Relaxed structures: In0.6875Ga0.3125As/In0.5Al0.3125Ga0.1875As on InP(001)

Each layer is strained to the substrate's lattice, and an alloy is one quasirandom cell.

A superlattice of the two layers (Al9As48Ga11In28), relaxed in r2SCAN:
96
Lattice="8.3226 0 0 0 8.3226 0 0 0 35.6175" pbc="T T T"
In 0.021 4.18 0.642
In 4.145 4.176 0.689
In 0.018 8.312 0.701
Ga 4.144 8.313 0.664
As 6.125 0.014 2.137
As 6.256 4.147 2.195
As 2.07 4.177 2.246
As 2.2 8.308 2.186
In 6.203 6.246 3.723
In 2.121 2.078 3.783
In 6.202 2.078 3.775
In 2.123 6.248 3.808
As 8.319 2.07 5.309
As 8.292 6.257 5.275
As 4.164 2.185 5.429
As 4.198 6.143 5.396
Ga 4.184 4.183 6.884
In 8.294 4.182 6.867
In 4.185 8.309 6.864
In 8.29 8.307 6.866
As 2.181 4.26 8.32
As 6.135 4.161 8.413
As 2.078 8.227 8.38
As 6.236 0.004 8.473
In 2.11 2.088 9.804
Ga 6.198 2.08 9.815
Ga 2.116 6.242 9.796
Ga 6.208 6.244 9.807
As 0.002 6.218 11.114
As 8.217 2.103 11.198
As 4.162 6.333 11.228
As 4.253 1.985 11.312
In 4.184 4.179 12.735
Ga 4.185 8.303 12.745
In 8.3 8.3 12.716
In 8.294 4.183 12.759
As 2.172 0.008 14.18
As 6.15 8.298 14.238
As 2.092 4.147 14.271
As 6.224 4.177 14.334
In 2.119 2.06 15.831
In 6.202 2.057 15.845
In 2.118 6.257 15.789
In 6.201 6.258 15.881
As 0.004 2.147 17.378
As 0.031 6.172 17.357
As 4.156 2.06 17.495
As 4.123 6.251 17.473
Al 0.023 4.173 18.775
Al 4.141 4.169 18.805
Al 4.14 8.302 18.843
In 0.027 8.308 18.865
As 6.247 4.237 20.114
As 2.078 4.146 20.198
As 2.199 0.004 20.347
As 6.131 8.234 20.262
Ga 2.111 6.196 21.627
Ga 6.208 6.193 21.62
Al 2.112 2.114 21.654
In 6.205 2.118 21.681
As 8.321 6.231 22.933
As 4.159 6.126 23.044
As 0.115 2.077 23.058
As 4.037 2.188 23.172
In 0.04 4.196 24.577
Al 4.13 4.196 24.574
In 0.044 8.275 24.576
In 4.127 8.28 24.576
As 6.136 4.166 25.969
As 6.248 0.005 26.096
As 2.196 4.271 26.088
As 2.085 8.215 26.216
In 2.118 2.124 27.614
In 6.204 2.13 27.611
Ga 2.121 6.199 27.612
In 6.21 6.203 27.607
As 0.109 6.111 29.021
As 0 2.216 29.142
As 4.057 6.232 29.135
As 4.161 2.089 29.259
In 0.043 8.287 30.486
Al 4.125 8.285 30.526
Al 0.042 4.205 30.571
Al 4.131 4.199 30.555
As 6.233 4.285 31.87
As 6.155 8.212 31.888
As 2.175 0.003 32.015
As 2.104 4.168 31.995
In 6.207 2.081 33.329
Al 2.115 2.075 33.372
Ga 2.113 6.255 33.378
Ga 6.209 6.256 33.359
As 0.093 2.068 34.737
As 8.319 6.264 34.679
As 4.164 6.324 34.792
As 4.069 1.998 34.852
